Relaxed surfaces of AgCuPt2 (R-3m)

Miller indices refer to the conventional cell with roughly a = 2.7 Å, c = 27.1 Å. A slab's termination, or an adsorbate's site, needn't be the most stable one. Unless it was free, the lattice is the bulk crystal's, which may come from another functional.

A (0001) slab (AgCuPt2), relaxed in RPBE with the first 2 atoms held:
4
Lattice="2.8032 0 0 -1.4016 2.4277 0 0 0 21.1208" pbc="T T F"
Ag 0 0 5.943
Pt 0 1.618 8.404
Cu 1.402 0.809 10.544
Pt 0 0 12.665

A (0001) slab with O added as an adsorbate (Ag4Cu4OPt8), relaxed in RPBE with the first 8 atoms held:
17
Lattice="5.6065 0 0 -2.8032 4.8553 0 0 0 21.1208" pbc="T T F"
Ag 0 0 5.943
Ag 2.803 0 5.943
Ag -1.402 2.428 5.943
Ag 1.402 2.428 5.943
Pt 0 1.618 8.404
Pt 2.803 1.618 8.404
Pt -1.402 4.046 8.404
Pt 1.402 4.046 8.404
Cu 1.4 0.81 10.548
Cu 4.206 0.81 10.548
Cu 0 3.235 10.548
Cu 2.803 3.237 10.541
Pt 2.803 0 12.646
Pt 1.487 2.477 12.709
Pt 4.12 2.477 12.709
Pt 2.803 4.757 12.709
O 0 1.618 13.799

A (0001) slab with O added as an adsorbate (Ag4Cu4OPt8), relaxed in RPBE with the first 8 atoms held:
17
Lattice="5.6065 0 0 -2.8032 4.8553 0 0 0 21.1208" pbc="T T F"
Ag 0 0 5.943
Ag 2.803 0 5.943
Ag -1.402 2.428 5.943
Ag 1.402 2.428 5.943
Pt 0 1.618 8.404
Pt 2.803 1.618 8.404
Pt -1.402 4.046 8.404
Pt 1.402 4.046 8.404
Cu 1.402 0.791 10.539
Cu -0.016 3.246 10.539
Cu 2.819 3.246 10.539
Cu 4.205 0.809 10.562
Pt 1.402 2.428 12.65
Pt -1.402 2.521 12.735
Pt -2.722 4.808 12.735
Pt -0.081 4.808 12.735
O 4.205 0.809 13.828

A (0001) slab with OH added as an adsorbate (Ag4Cu4HOPt8), relaxed in RPBE with the first 8 atoms held:
18
Lattice="5.6065 0 0 -2.8032 4.8553 0 0 0 21.1208" pbc="T T F"
Pt 0 0 5.963
Pt 2.803 0 5.963
Pt -1.402 2.428 5.963
Pt 1.402 2.428 5.963
Cu 1.402 0.809 8.084
Cu 4.205 0.809 8.084
Cu 0 3.237 8.084
Cu 2.803 3.237 8.084
Pt 2.804 1.627 10.214
Pt -1.409 4.042 10.214
Pt 1.409 4.042 10.213
Pt 0 1.618 10.279
Ag 2.803 0 12.574
Ag -0.001 0.028 12.71
Ag -1.377 2.413 12.712
Ag 1.377 2.414 12.711
O 2.797 3.24 14.357
H 2.771 3.25 15.328

A (0001) slab with OH added as an adsorbate (Ag4Cu4HOPt8), relaxed in RPBE with the first 8 atoms held:
18
Lattice="5.6065 0 0 -2.8032 4.8553 0 0 0 21.1208" pbc="T T F"
Pt 0 0 5.963
Pt 2.803 0 5.963
Pt -1.402 2.428 5.963
Pt 1.402 2.428 5.963
Cu 1.402 0.809 8.084
Cu 4.205 0.809 8.084
Cu 0 3.237 8.084
Cu 2.803 3.237 8.084
Pt 0 1.618 10.217
Pt 2.803 1.622 10.234
Pt -1.405 4.043 10.234
Pt 1.405 4.043 10.234
Ag 0 4.854 12.628
Ag 1.423 2.438 12.696
Ag 4.184 2.438 12.696
Ag 2.803 4.827 12.696
O 0 1.618 14.364
H 0 1.634 15.335

A (0001) slab with OH added as an adsorbate (Ag4Cu4HOPt8), relaxed in RPBE with the first 8 atoms held:
18
Lattice="5.6065 0 0 -2.8032 4.8553 0 0 0 21.1208" pbc="T T F"
Ag 0 0 5.943
Ag 2.803 0 5.943
Ag -1.402 2.428 5.943
Ag 1.402 2.428 5.943
Pt 0 1.618 8.404
Pt 2.803 1.618 8.404
Pt -1.402 4.046 8.404
Pt 1.402 4.046 8.404
Cu 0.002 3.234 10.524
Cu 1.354 0.778 10.555
Cu 4.253 0.781 10.554
Cu 2.808 3.292 10.558
Pt -1.395 2.416 12.632
Pt 1.411 2.416 12.625
Pt 0.006 4.847 12.629
Pt -2.795 4.845 12.804
O -2.721 4.808 14.824
H 4.851 0.338 15.141
